Relaxed structures from a DFT study of interstitial H near the interface of Si4O5N2 on Si(001)

They can include metastable forms and reference structures, such as a clean host or a free molecule. Learned potentials proposed many of the starting structures, and made any amorphous part.

A periodic cell (H7N22O54Si154, charge +1), relaxed in r2SCAN:
237
Lattice="11.5491 0 0 0 11.5491 0 -0.5436 -0.5228 28.8671" pbc="T T T"
O 10.911 7.274 0.156
O 3.314 11.328 0.327
O 0.409 11.351 0.297
Si 10.315 11.421 0.519
Si 9.308 3.833 0.558
O 5.16 6.024 0.592
Si 4.954 11.259 0.647
Si 2.206 3.557 0.677
Si 4.577 7.532 0.662
Si 5.201 3.283 0.834
Si 9.472 7.444 1.015
Si 2.278 7.585 1.025
Si 1.857 11.352 1.129
Si 9.569 1.79 1.818
O 5.562 8.071 1.841
Si 5.482 5.236 2.04
Si 1.803 5.524 2.034
Si 9.563 9.578 1.966
Si 5.494 1.461 2.147
Si 1.848 1.824 2.246
Si 9.397 5.504 2.223
Si 5.544 9.661 2.297
Si 1.827 9.423 2.384
Si 7.593 1.719 3.271
Si 11.36 1.859 3.418
Si 7.405 5.596 3.413
Si 11.413 5.555 3.434
Si 7.626 9.648 3.394
Si 3.662 5.558 3.511
Si 11.348 9.452 3.519
Si 3.705 1.722 3.643
Si 3.696 9.564 3.746
Si 7.503 3.647 4.739
Si 7.508 7.602 4.703
Si 7.59 -0.071 4.822
Si 11.361 7.495 4.816
Si 11.367 11.446 4.786
Si 3.706 3.686 4.922
Si 11.384 3.701 4.866
Si 3.706 7.51 4.878
Si 3.648 11.444 5.058
Si 9.413 7.529 6.138
Si 9.483 -0.109 6.196
Si 1.751 3.682 6.241
Si 5.651 3.67 6.22
Si 9.419 3.698 6.167
Si 1.741 7.531 6.188
Si 5.649 7.551 6.184
Si 5.665 11.422 6.224
Si 1.671 11.433 6.255
Si 9.423 5.628 7.543
Si 1.712 9.472 7.535
Si 9.448 9.475 7.51
Si 1.727 1.778 7.613
Si 5.631 1.763 7.594
Si 9.458 1.79 7.572
Si 1.748 5.627 7.58
Si 5.654 5.625 7.554
Si 5.624 9.477 7.551
Si 3.683 1.75 8.918
Si 7.54 1.758 8.943
Si 3.701 5.633 8.916
Si 11.357 5.631 8.927
Si 3.652 9.493 8.867
Si 7.543 9.487 8.909
Si 11.361 9.482 8.903
Si 11.368 1.778 8.958
Si 7.537 5.63 8.951
Si -0.173 -0.163 10.309
Si 3.661 -0.171 10.279
Si 7.527 -0.162 10.318
Si -0.173 3.695 10.292
Si 3.686 3.675 10.256
Si 7.524 3.68 10.274
Si -0.171 7.586 10.272
Si 3.662 7.596 10.253
Si 7.535 7.582 10.28
Si 9.439 3.644 11.614
Si 1.773 3.657 11.631
Si 5.598 3.683 11.623
Si 9.465 7.607 11.628
Si 5.585 7.661 11.607
Si 1.765 -0.173 11.682
Si 5.566 -0.162 11.656
Si 9.458 -0.156 11.679
Si 1.749 7.561 11.654
Si 9.48 5.613 12.838
Si 5.535 5.693 12.84
Si 5.561 1.756 13.009
Si 1.758 5.585 12.956
Si 1.747 1.753 13.053
Si 9.443 1.76 13.05
Si 1.801 9.465 13.08
Si 5.615 9.525 13.107
Si 9.448 9.496 13.073
Si 7.512 5.77 14.034
Si -0.212 5.436 14.24
Si 3.694 5.671 14.303
Si -0.183 1.711 14.434
Si 7.478 1.724 14.371
Si 3.674 1.813 14.43
Si -0.156 9.424 14.401
Si 3.712 9.461 14.523
Si 7.555 9.625 14.512
Si 7.327 3.854 15.28
Si -0.132 7.362 15.519
Si 7.513 7.545 15.579
Si 3.614 3.806 15.743
Si -0.193 -0.229 15.814
Si 3.74 -0.098 15.813
Si -0.261 3.612 15.829
Si 3.728 7.475 15.864
Si 7.616 -0.008 16.051
Si 9.068 3.845 16.738
Si 9.47 7.064 16.743
Si 5.625 4.441 16.795
Si 5.766 6.792 16.939
Si 1.68 6.878 16.912
Si 1.747 0.19 17.01
H 1.733 1.688 17.043
Si 1.705 4.376 17.054
Si 5.581 -0.035 17.311
N 9.274 5.416 17.405
Si 9.666 -0.025 17.478
O 8.316 2.745 17.784
O 1.368 7.841 18.227
O 5.363 10.122 18.224
O 6.053 3.958 18.347
N 5.654 1.348 18.438
N 9.739 7.629 18.386
O 6.251 6.965 18.508
O 9.441 10.243 18.461
O 10.233 1.083 18.595
Si 6.909 2.602 18.606
O 1.99 3.732 18.553
Si 9.679 6.006 18.931
Si 1.849 -0.02 19.338
Si 9.315 8.921 19.367
O 11.118 5.461 19.455
N 3.554 -0.089 19.628
O 3.413 8.681 19.576
Si 4.426 9.956 19.559
Si 1.814 8.372 19.671
Si 4.544 1.333 19.794
Si 7.101 7.05 19.882
N 1.051 1.511 19.957
Si 1.931 3.064 20.028
N 7.752 8.662 20.003
N 1.182 10.002 20.046
Si 10.881 1.345 20.068
O 7.407 2.328 20.117
N 8.471 5.934 20.122
N 3.487 2.54 20.58
O 1.338 7.132 20.692
O 10.314 9.018 20.717
O 7.566 -0.296 20.812
Si 0.435 5.716 20.804
O 5.395 9.729 20.835
O 10.146 2.516 20.918
H 6.122 6.816 20.945
O 10.687 0.036 21.035
O 1.323 4.319 20.973
Si 7.001 9.755 21.07
Si -0.156 10.16 21.065
Si 7.048 1.192 21.237
N 5.367 1.162 21.352
Si 9.003 5.672 21.725
N 10.745 5.902 22.023
H 2.887 0.544 22.099
Si 3.882 1.626 22.074
O 8.618 4.187 22.238
Si 9.234 2.701 22.271
O 7.993 1.666 22.464
O 8.1 6.722 22.564
O 7.324 9.29 22.604
O 0.424 10.048 22.728
H 0.229 9.13 23.064
Si 7.228 7.842 23.326
O 5.639 7.458 23.379
O 10.152 2.501 23.579
O 3.952 2.054 23.651
H 1.342 4.852 23.698
Si 10.979 6.201 23.701
O 10.884 7.841 23.996
H 7.048 4.446 24.29
N 0.868 5.503 24.311
Si 1.038 10.906 24.304
O 2.525 -0.059 24.392
O 3.213 8.102 24.366
O 0.009 0.543 24.481
O 9.675 5.636 24.481
Si 4.709 7.526 24.702
Si 3.616 1.069 24.932
Si 10.477 1.688 24.923
N 7.847 7.781 24.927
N 7.107 4.976 25.149
N 0.882 9.49 25.196
Si 8.373 6.114 25.328
O 4.928 0.276 25.428
O 4.595 6.035 25.367
Si 10.886 8.757 25.377
O 9.804 9.935 25.448
O 9.227 0.927 25.601
Si 2.216 8.487 25.606
N 5.377 8.634 25.834
O -0.46 2.733 25.971
Si 1.345 5.542 25.977
N 7.279 10.566 26.035
O 3.032 1.956 26.143
Si 7.058 8.845 26.052
Si 5.731 5.152 26.163
O 1.811 7.07 26.26
Si 8.899 11.033 26.266
O 2.477 4.466 26.387
Si 5.942 -0.067 26.675
O 10.863 7.852 26.684
O 2.967 9.395 26.688
N 5.1 3.678 26.789
Si 3.408 3.296 27.03
N -0.007 5.224 26.997
N 8.846 6.141 26.954
Si 4.47 9.113 27.202
O 6.505 1.317 27.3
Si -0.379 3.578 27.349
O 6.282 6.048 27.407
Si 10.438 6.461 27.431
O 7.458 8.384 27.561
O 9.239 11.025 27.846
Si 6.081 2.766 27.938
N 5.112 10.553 27.897
Si 7.613 6.795 27.968
O 0.729 2.819 28.225
O 4.383 7.888 28.227
O 9.866 3.538 28.26
O 7.424 3.472 28.49
H 1.202 7.3 28.541
N 3.195 2.994 28.736

A periodic cell (H7N22O54Si154, charge +1), relaxed in r2SCAN:
237
Lattice="11.5491 0 0 0 11.5491 0 -0.5436 -0.5228 28.8671" pbc="T T T"
O 10.892 7.324 0.12
O 0.387 11.342 0.288
O 3.294 11.316 0.316
Si 10.294 11.424 0.517
Si 9.295 3.829 0.561
O 5.139 6.019 0.579
Si 4.556 7.528 0.648
Si 4.934 11.249 0.635
Si 2.201 3.539 0.667
Si 5.198 3.277 0.83
Si 9.461 7.453 1.007
Si 2.261 7.578 1.027
Si 1.837 11.344 1.119
Si 9.556 1.789 1.822
O 5.557 8.071 1.813
Si 5.471 5.236 2.03
Si 1.791 5.511 2.025
Si 9.545 9.582 1.966
Si 5.483 1.452 2.138
Si 1.835 1.814 2.24
Si 9.388 5.51 2.214
Si 5.529 9.656 2.284
Si 1.81 9.419 2.382
Si 7.579 1.715 3.269
Si 11.351 1.856 3.417
Si 7.394 5.601 3.404
Si 11.403 5.55 3.428
Si 7.608 9.647 3.392
Si 3.651 5.553 3.503
Si 11.333 9.451 3.517
Si 3.696 1.717 3.635
Si 3.685 9.558 3.737
Si 7.495 3.649 4.73
Si 7.497 7.602 4.701
Si 7.58 -0.072 4.821
Si 11.352 7.492 4.811
Si 11.358 11.444 4.785
Si 3.697 3.681 4.915
Si 11.375 3.699 4.863
Si 3.695 7.506 4.872
Si 3.641 11.439 5.052
Si 9.404 7.527 6.135
Si 9.474 -0.11 6.194
Si 1.744 3.681 6.236
Si 5.643 3.671 6.213
Si 9.41 3.698 6.162
Si 1.732 7.529 6.184
Si 5.638 7.551 6.18
Si 5.656 11.422 6.223
Si 1.665 11.432 6.252
Si 9.416 5.627 7.539
Si 1.706 9.471 7.532
Si 5.616 9.477 7.549
Si 9.443 9.474 7.508
Si 1.722 1.779 7.61
Si 5.625 1.766 7.59
Si 9.451 1.791 7.569
Si 1.742 5.626 7.577
Si 5.646 5.624 7.55
Si 3.678 1.754 8.917
Si 7.534 1.759 8.941
Si 3.696 5.633 8.913
Si 7.531 5.63 8.947
Si 11.352 5.631 8.923
Si 3.647 9.494 8.866
Si 7.537 9.488 8.906
Si 11.355 9.483 8.901
Si 11.363 1.78 8.955
Si -0.176 -0.161 10.307
Si 3.659 -0.168 10.277
Si 7.523 -0.16 10.315
Si -0.176 3.696 10.291
Si 3.684 3.678 10.257
Si 7.52 3.683 10.273
Si -0.175 7.587 10.27
Si 3.659 7.597 10.25
Si 7.531 7.583 10.277
Si 9.435 3.647 11.614
Si 1.77 3.661 11.632
Si 5.597 3.688 11.625
Si 9.462 7.609 11.626
Si 5.582 7.663 11.605
Si 1.763 -0.167 11.68
Si 5.564 -0.158 11.655
Si 9.455 -0.152 11.677
Si 1.747 7.563 11.651
Si 9.479 5.617 12.839
Si 5.537 5.699 12.843
Si 5.564 1.76 13.01
Si 1.755 5.59 12.957
Si 1.746 1.758 13.055
Si 9.442 1.764 13.05
Si 1.803 9.467 13.074
Si 5.615 9.528 13.105
Si 9.448 9.498 13.07
Si 7.514 5.778 14.04
Si -0.215 5.443 14.244
Si 3.694 5.677 14.303
Si -0.186 1.715 14.435
Si 7.48 1.728 14.377
Si 3.676 1.817 14.43
Si -0.153 9.427 14.393
Si 3.713 9.466 14.52
Si 7.555 9.63 14.509
Si 7.325 3.861 15.283
Si -0.125 7.371 15.521
Si 7.522 7.556 15.586
Si 3.615 3.811 15.741
Si -0.186 -0.231 15.806
Si 3.744 -0.095 15.811
Si -0.264 3.618 15.83
Si 3.731 7.481 15.864
Si 7.623 -0.011 16.055
Si 9.066 3.862 16.74
Si 5.623 4.45 16.8
Si 9.483 7.092 16.759
Si 5.771 6.804 16.941
Si 1.685 6.881 16.915
Si 1.751 0.192 17.006
H 1.734 1.69 17.032
Si 1.706 4.377 17.051
Si 5.586 -0.036 17.309
N 9.276 5.436 17.402
Si 9.681 -0.032 17.474
O 8.312 2.77 17.789
O 1.369 7.834 18.234
O 5.369 10.118 18.22
N 5.659 1.349 18.435
O 6.043 3.962 18.352
N 9.766 7.64 18.412
O 10.241 1.123 18.541
O 1.988 3.731 18.549
O 6.26 6.987 18.509
O 9.484 10.25 18.483
Si 6.906 2.609 18.608
Si 9.686 6.011 18.93
Si 1.85 -0.032 19.335
Si 9.374 8.939 19.413
O 11.117 5.444 19.452
N 3.56 -0.094 19.618
O 3.413 8.676 19.575
Si 4.429 9.949 19.555
Si 1.807 8.386 19.675
Si 4.546 1.328 19.791
N 1.05 1.505 19.946
Si 7.119 7.072 19.876
Si 10.873 1.346 20.03
Si 1.934 3.05 20.019
N 7.793 8.668 20.019
N 1.182 10.007 20.036
O 7.404 2.33 20.119
N 8.472 5.93 20.116
N 3.488 2.533 20.573
O 1.336 7.124 20.692
O 7.564 -0.297 20.819
Si 0.452 5.703 20.783
O 10.361 9.031 20.776
O 5.407 9.711 20.824
O 10.626 0.028 20.941
O 10.148 2.523 20.893
H 6.146 6.84 20.946
O 1.336 4.315 20.967
Si 7.011 9.752 21.071
Si -0.107 10.21 21.138
Si 7.045 1.191 21.237
N 5.366 1.158 21.351
Si 8.991 5.65 21.71
N 10.749 5.876 22.016
H 2.889 0.523 22.076
Si 3.873 1.611 22.069
Si 9.253 2.676 22.259
O 8.639 4.172 22.251
O 7.998 1.661 22.46
O 8.119 6.699 22.583
O 7.323 9.272 22.607
O 0.478 10.235 22.683
H 11.034 8.36 23.144
Si 7.222 7.823 23.321
O 5.637 7.428 23.371
O 3.93 2.038 23.645
O 10.176 2.463 23.561
H 1.605 5.287 23.677
Si 10.968 6.063 23.688
O 10.739 7.839 23.915
Si 0.998 10.867 24.138
H 7.041 4.419 24.287
N 0.87 5.508 24.34
O 3.202 8.056 24.342
O 2.49 -0.082 24.354
O 9.69 5.619 24.532
O 0.006 0.504 24.568
Si 4.7 7.5 24.691
Si 3.562 1.035 24.911
Si 10.479 1.656 24.922
N 7.836 7.764 24.926
N 7.096 4.956 25.142
N 0.866 9.447 25.113
O 4.585 6.006 25.348
Si 8.347 6.1 25.337
O 4.887 0.256 25.42
Si 10.885 8.816 25.386
O 9.769 9.938 25.462
O 9.19 0.932 25.588
Si 2.201 8.478 25.57
N 5.359 8.611 25.823
O 11.039 2.735 25.97
Si 1.348 5.547 26.021
Si 7.038 8.834 26.047
N 7.249 10.556 26.026
O 3.007 1.944 26.127
Si 5.715 5.129 26.155
O 1.841 7.068 26.283
Si 8.858 11.052 26.268
O 2.476 4.465 26.407
O 10.848 7.767 26.559
O 2.949 9.408 26.637
Si 5.904 -0.079 26.658
N 5.09 3.657 26.782
Si 3.398 3.269 27.022
N -0.019 5.209 26.998
N 8.817 6.119 26.96
Si 4.436 9.106 27.18
O 6.482 1.297 27.29
Si -0.389 3.558 27.349
O 6.26 6.038 27.395
Si 10.412 6.436 27.414
O 7.443 8.372 27.555
O 9.21 11.032 27.845
Si 6.074 2.749 27.93
N 5.087 10.537 27.884
Si 7.586 6.785 27.971
O 0.731 2.798 28.207
O 4.333 7.881 28.204
O 9.879 3.551 28.293
O 7.429 3.45 28.465
H 1.183 7.298 28.544
N 3.192 2.971 28.73

A periodic cell (H7N22O54Si154, charge -1), relaxed in r2SCAN:
237
Lattice="11.5491 0 0 0 11.5491 0 -0.5436 -0.5228 28.8671" pbc="T T T"
O 10.927 7.281 0.221
O 0.333 11.34 0.311
O 3.226 11.277 0.282
Si 4.874 11.196 0.526
Si 10.243 11.424 0.521
Si 2.206 3.527 0.64
Si 9.296 3.822 0.61
O 5.099 6.007 0.571
Si 4.53 7.528 0.587
Si 5.217 3.274 0.841
Si 9.469 7.428 1.027
Si 2.24 7.569 0.994
Si 1.791 11.323 1.105
O 5.551 8.068 1.749
Si 9.54 1.777 1.854
Si 5.443 5.248 2.023
Si 1.769 5.505 2.003
Si 9.518 9.568 1.967
Si 5.46 1.404 2.089
Si 1.819 1.801 2.221
Si 5.5 9.649 2.22
Si 9.337 5.504 2.258
Si 1.78 9.397 2.367
Si 7.542 1.701 3.261
Si 11.346 1.847 3.425
Si 11.383 5.541 3.424
Si 7.347 5.61 3.426
Si 7.57 9.645 3.372
Si 3.621 5.553 3.493
Si 11.309 9.447 3.515
Si 3.689 1.7 3.606
Si 3.669 9.549 3.703
Si 7.463 3.641 4.727
Si 7.466 7.613 4.707
Si 7.557 -0.081 4.815
Si 11.333 7.487 4.808
Si 11.351 11.436 4.79
Si 3.684 3.669 4.895
Si 11.366 3.694 4.865
Si 3.677 7.506 4.86
Si 3.629 11.426 5.032
Si 9.385 7.529 6.132
Si 1.738 3.675 6.233
Si 5.619 3.666 6.214
Si 9.391 3.694 6.154
Si 1.717 7.531 6.181
Si 5.613 7.555 6.186
Si 1.661 11.425 6.25
Si 5.636 11.417 6.22
Si 9.457 11.434 6.189
Si 9.401 5.624 7.536
Si 1.698 9.47 7.537
Si 9.431 9.474 7.511
Si 1.717 1.774 7.61
Si 5.609 1.761 7.592
Si 9.437 1.788 7.567
Si 1.736 5.625 7.573
Si 5.63 5.623 7.551
Si 5.6 9.479 7.557
Si 3.668 1.753 8.926
Si 7.522 1.76 8.944
Si 3.685 5.635 8.919
Si 7.519 5.63 8.949
Si 11.342 5.631 8.92
Si 3.635 9.497 8.878
Si 7.525 9.49 8.912
Si 11.346 9.486 8.905
Si 11.354 1.779 8.954
Si -0.181 -0.158 10.315
Si 3.653 -0.165 10.292
Si 7.516 -0.157 10.324
Si -0.181 3.698 10.293
Si 3.677 3.68 10.265
Si 7.513 3.684 10.279
Si -0.18 7.587 10.273
Si 3.653 7.599 10.26
Si 7.524 7.584 10.283
Si 1.765 3.666 11.642
Si 5.591 3.693 11.636
Si 9.432 3.652 11.621
Si 9.458 7.613 11.632
Si 5.578 7.668 11.616
Si 1.758 -0.163 11.694
Si 5.56 -0.152 11.672
Si 9.451 -0.147 11.688
Si 1.742 7.566 11.661
Si 9.48 5.623 12.849
Si 5.536 5.705 12.855
Si 5.562 1.769 13.028
Si 1.756 5.596 12.971
Si 1.746 1.764 13.069
Si 9.444 1.77 13.063
Si 1.803 9.47 13.089
Si 5.615 9.532 13.121
Si 9.448 9.502 13.082
Si 7.515 5.79 14.05
Si -0.212 5.453 14.258
Si 3.697 5.687 14.322
Si 7.483 1.742 14.393
Si -0.151 9.434 14.409
Si -0.182 1.72 14.452
Si 3.675 1.822 14.452
Si 3.715 9.47 14.541
Si 7.558 9.638 14.526
Si 7.337 3.879 15.3
Si -0.116 7.379 15.538
Si 7.536 7.561 15.603
Si -0.177 -0.224 15.826
Si 3.739 -0.091 15.835
Si -0.256 3.628 15.843
Si 3.618 3.823 15.762
Si 3.745 7.485 15.894
Si 7.63 0.003 16.068
Si 9.081 3.883 16.76
Si 5.632 4.462 16.818
Si 9.498 7.106 16.789
H 1.734 1.679 17.048
Si 5.799 6.815 16.979
Si 1.69 6.906 16.951
Si 1.753 0.18 17.052
Si 1.708 4.39 17.081
Si 5.591 -0.028 17.327
N 9.316 5.449 17.425
Si 9.691 -0.017 17.498
O 8.313 2.777 17.777
O 1.383 7.887 18.239
O 5.39 10.127 18.228
N 5.66 1.363 18.432
O 6.056 3.967 18.361
N 9.789 7.663 18.419
O 10.256 1.149 18.538
O 6.322 6.984 18.529
O 9.471 10.257 18.476
Si 6.916 2.61 18.614
O 1.988 3.709 18.552
Si 9.737 6.033 18.962
Si 1.859 -0.042 19.395
Si 9.401 8.957 19.444
O 11.168 5.476 19.478
N 3.58 -0.089 19.62
O 3.44 8.686 19.562
Si 4.454 9.955 19.576
Si 1.832 8.397 19.708
Si 4.553 1.339 19.805
Si 7.174 7.068 19.919
N 1.057 1.501 19.968
Si 1.936 3.053 20.044
N 7.817 8.68 20.044
Si 10.877 1.34 20.053
O 7.433 2.314 20.106
N 8.532 5.944 20.138
N 1.208 10.007 20.089
N 3.498 2.541 20.573
O 1.407 7.112 20.677
O 7.575 -0.291 20.843
Si 0.481 5.728 20.845
O 10.396 9.036 20.77
O 5.434 9.718 20.837
O 10.597 -0.005 20.885
O 10.165 2.513 20.922
O 1.358 4.317 20.973
H 6.182 6.821 20.963
Si 7.038 9.752 21.117
Si -0.093 10.215 21.215
N 5.384 1.183 21.349
Si 7.064 1.2 21.251
Si 9.096 5.686 21.747
H 2.93 0.527 22.084
Si 3.892 1.63 22.087
N 10.815 5.921 22.065
O 8.653 4.202 22.209
Si 9.259 2.713 22.286
O 7.995 1.698 22.468
O 8.242 6.781 22.551
O 7.348 9.294 22.65
O 0.514 10.446 22.694
O 5.807 7.3 23.355
Si 7.337 7.827 23.361
O 3.95 2.077 23.649
O 10.133 2.5 23.607
H 1.559 5.275 23.713
Si 10.992 6.19 23.792
H 1.355 7.699 23.92
O 3.454 8.035 24.128
O 10.652 7.747 24.192
Si 0.938 10.938 24.229
O 2.449 0.011 24.34
H 7.132 4.371 24.376
N 0.792 5.29 24.378
O 9.673 5.49 24.477
Si 4.824 7.431 24.641
O -0.007 0.625 24.664
Si 3.56 1.044 24.9
Si 10.409 1.708 24.984
N 7.894 7.733 24.973
Si 2.103 8.31 25.095
N 7.18 4.91 25.23
N 0.802 9.586 25.195
O 4.904 0.255 25.349
O 4.669 5.949 25.344
Si 8.44 6.067 25.356
Si 10.892 8.8 25.42
O 9.724 9.915 25.546
O 9.117 0.935 25.595
N 5.435 8.519 25.82
Si 1.367 5.518 25.991
O 10.851 2.801 26.072
Si 7.077 8.8 26.078
N 7.227 10.53 26.052
O 3.062 1.929 26.158
Si 5.78 5.11 26.191
O 1.922 7.008 26.152
O 2.935 9.257 26.274
Si 8.832 11.043 26.279
O 2.496 4.441 26.448
Si 5.854 -0.131 26.62
N 5.128 3.642 26.817
O 10.923 7.939 26.803
Si 3.429 3.266 27.029
N 8.91 6.147 26.988
Si 4.314 9.035 27.001
N 0.027 5.26 27.057
O 6.404 1.224 27.333
Si -0.401 3.635 27.405
O 6.316 6.005 27.457
Si 10.497 6.53 27.471
O 7.48 8.37 27.604
N 4.952 10.48 27.776
O 9.137 -0.448 27.883
Si 6.095 2.707 27.934
Si 7.648 6.78 27.97
O 4.229 7.888 28.148
O 0.748 2.803 28.178
O 7.5 3.346 28.426
O 9.975 3.658 28.498
H 1.2 7.31 28.501
N 3.212 2.951 28.747

A periodic cell (H7N22O54Si154, charge -1), relaxed in r2SCAN:
237
Lattice="11.5491 0 0 0 11.5491 0 -0.5436 -0.5228 28.8671" pbc="T T T"
O 10.868 7.318 0.177
O 3.281 11.331 0.339
O 0.371 11.358 0.309
Si 10.275 11.43 0.506
Si 9.264 3.844 0.565
O 5.099 6.026 0.59
Si 4.538 7.545 0.648
Si 4.926 11.259 0.628
Si 2.161 3.556 0.668
Si 5.152 3.272 0.83
Si 9.426 7.467 1.016
Si 2.241 7.593 1.026
Si 1.821 11.356 1.128
Si 9.541 1.797 1.82
O 5.532 8.072 1.832
Si 5.439 5.234 2.027
Si 1.774 5.528 2.03
Si 9.531 9.593 1.972
Si 5.468 1.456 2.144
Si 1.817 1.827 2.247
Si 9.365 5.522 2.221
Si 5.517 9.663 2.281
Si 1.798 9.428 2.386
Si 7.567 1.72 3.268
Si 11.334 1.861 3.419
Si 7.37 5.598 3.403
Si 11.386 5.562 3.429
Si 7.596 9.653 3.392
Si 3.632 5.562 3.509
Si 11.321 9.46 3.519
Si 3.682 1.721 3.638
Si 3.675 9.568 3.738
Si 7.484 3.65 4.732
Si 7.486 7.603 4.696
Si 7.569 -0.067 4.821
Si 11.345 7.501 4.812
Si 11.352 11.45 4.788
Si 3.689 3.686 4.916
Si 11.368 3.706 4.861
Si 3.689 7.515 4.873
Si 3.632 11.445 5.056
Si 9.397 7.53 6.13
Si 9.468 -0.108 6.191
Si 1.738 3.682 6.237
Si 5.635 3.67 6.214
Si 9.405 3.7 6.16
Si 1.728 7.535 6.186
Si 5.634 7.554 6.18
Si 5.649 11.424 6.223
Si 1.66 11.434 6.256
Si 5.647 5.625 7.547
Si 9.417 5.629 7.534
Si 1.709 9.474 7.537
Si 5.617 9.478 7.55
Si 9.443 9.476 7.505
Si 1.724 1.78 7.613
Si 5.623 1.765 7.591
Si 9.453 1.792 7.565
Si 1.744 5.629 7.575
Si 3.682 1.751 8.922
Si 7.538 1.756 8.935
Si 3.699 5.632 8.912
Si 7.535 5.629 8.94
Si 11.355 5.631 8.919
Si 3.652 9.494 8.871
Si 7.541 9.488 8.904
Si 11.357 9.483 8.9
Si 11.365 1.777 8.954
Si -0.167 -0.163 10.307
Si 3.674 -0.17 10.287
Si 7.535 -0.161 10.312
Si -0.168 3.695 10.286
Si 3.694 3.677 10.257
Si 7.531 3.679 10.26
Si -0.167 7.584 10.267
Si 3.67 7.593 10.252
Si 7.543 7.58 10.269
Si 9.443 3.64 11.602
Si 1.779 3.656 11.627
Si 5.616 3.686 11.616
Si 1.756 7.556 11.648
Si 9.472 7.601 11.621
Si 5.601 7.659 11.599
Si 1.773 -0.175 11.682
Si 5.587 -0.159 11.664
Si 9.465 -0.156 11.677
Si 9.492 5.605 12.828
Si 5.569 5.694 12.834
Si 5.592 1.769 13.011
Si 9.462 1.763 13.045
Si 1.768 5.583 12.955
Si 1.76 1.753 13.051
Si 1.818 9.457 13.073
Si 5.645 9.516 13.105
Si 9.462 9.49 13.065
Si 7.541 5.775 14.046
Si -0.207 5.416 14.233
Si 3.724 5.671 14.279
Si -0.169 1.702 14.435
Si 7.51 1.741 14.382
Si 3.698 1.819 14.417
Si -0.142 9.406 14.388
Si 3.74 9.456 14.508
Si 7.584 9.609 14.522
Si 7.38 3.872 15.309
Si -0.123 7.34 15.499
Si 7.584 7.532 15.613
Si 3.637 3.818 15.721
Si -0.171 -0.251 15.794
Si 3.769 -0.098 15.784
Si -0.235 3.604 15.837
Si 3.773 7.464 15.838
Si 7.65 -0.011 16.04
Si 9.117 3.865 16.791
Si 5.646 4.44 16.794
Si 9.54 7.052 16.831
H 1.747 1.671 16.944
Si 5.809 6.792 16.938
Si 1.71 6.911 16.873
Si 1.777 0.173 16.971
Si 1.739 4.382 17.061
Si 5.611 -0.033 17.288
Si 9.697 -0.054 17.474
N 9.394 5.407 17.482
O 8.325 2.753 17.784
O 1.398 8.036 18.027
O 5.406 10.112 18.166
O 6.061 3.949 18.34
N 5.678 1.34 18.411
N 9.835 7.63 18.442
O 9.463 10.217 18.441
O 10.24 1.1 18.529
O 2.083 3.645 18.482
O 6.307 6.961 18.493
Si 6.921 2.593 18.609
Si 9.825 6.003 19.037
Si 1.857 -0.043 19.298
O 3.409 8.697 19.447
Si 9.408 8.931 19.429
Si 4.439 9.937 19.492
N 3.579 -0.106 19.555
O -0.333 5.484 19.613
Si 1.781 8.446 19.551
Si 4.558 1.305 19.774
N 1.053 1.448 19.878
Si 7.169 7.037 19.875
Si 10.881 1.317 20.032
Si 1.923 2.988 19.977
N 7.814 8.648 20.001
N 1.17 10.045 19.973
O 7.408 2.301 20.113
N 8.511 5.923 20.131
N 3.494 2.486 20.537
O 1.268 7.257 20.48
O 7.561 -0.329 20.8
O 10.372 9.056 20.769
O 5.409 9.683 20.762
O 10.622 0.007 20.935
O 10.137 2.486 20.881
O 1.225 4.098 20.892
H 6.155 6.82 20.909
Si 7.009 9.717 21.047
Si 0.609 5.722 21.051
Si 7.053 1.158 21.235
Si -0.074 10.202 21.153
N 5.373 1.128 21.337
Si 8.998 5.63 21.752
Si 3.872 1.591 22.045
H 2.902 0.491 22.069
N 10.678 5.875 22.093
Si 9.249 2.664 22.249
O 8.583 4.129 22.22
H 1.58 5.899 22.174
O 8.006 1.62 22.453
O 8.017 6.631 22.594
O 7.278 9.236 22.588
O 0.586 10.35 22.644
Si 7.178 7.791 23.318
O 5.581 7.431 23.381
O 3.933 2.032 23.622
O 10.161 2.447 23.56
H 1.476 5.406 23.692
Si 10.888 6.165 23.759
O 10.67 7.769 24.076
Si 0.992 10.87 24.147
O 2.489 -0.069 24.383
H 7.03 4.385 24.371
N 0.768 5.483 24.422
O 3.166 8.077 24.37
O 9.605 5.521 24.545
O 0.015 0.522 24.604
Si 4.656 7.519 24.703
Si 3.549 1.056 24.901
Si 10.478 1.666 24.927
N 7.772 7.751 24.934
N 0.833 9.468 25.126
N 7.06 4.955 25.206
Si 8.33 6.095 25.347
Si 10.851 8.754 25.342
O 4.882 0.299 25.435
O 4.553 6.038 25.4
O 9.746 9.922 25.468
O 9.193 0.938 25.61
Si 2.147 8.498 25.583
N 5.328 8.642 25.827
O 11.017 2.762 25.98
Si 1.295 5.574 26.034
Si 7.013 8.849 26.037
N 7.237 10.573 26.032
O 2.993 1.981 26.112
Si 5.684 5.159 26.192
O 1.82 7.087 26.32
Si 8.866 11.038 26.251
O 2.433 4.501 26.476
Si 5.901 -0.058 26.658
O 10.851 7.905 26.722
O 2.913 9.419 26.664
N 5.053 3.683 26.816
Si 3.359 3.295 27.023
N 8.806 6.178 26.979
N -0.054 5.253 27.059
Si 4.407 9.13 27.174
O 6.471 1.317 27.313
Si -0.438 3.602 27.346
O 6.235 6.054 27.446
Si 10.402 6.518 27.441
O 7.394 8.408 27.566
Si 6.035 2.763 27.94
N 5.066 10.562 27.887
O 9.184 11.037 27.852
Si 7.566 6.825 27.97
O 0.656 2.829 28.244
O 4.329 7.921 28.231
O 9.806 3.544 28.265
O 7.362 3.472 28.533
H 1.154 7.323 28.552
N 3.146 2.962 28.738
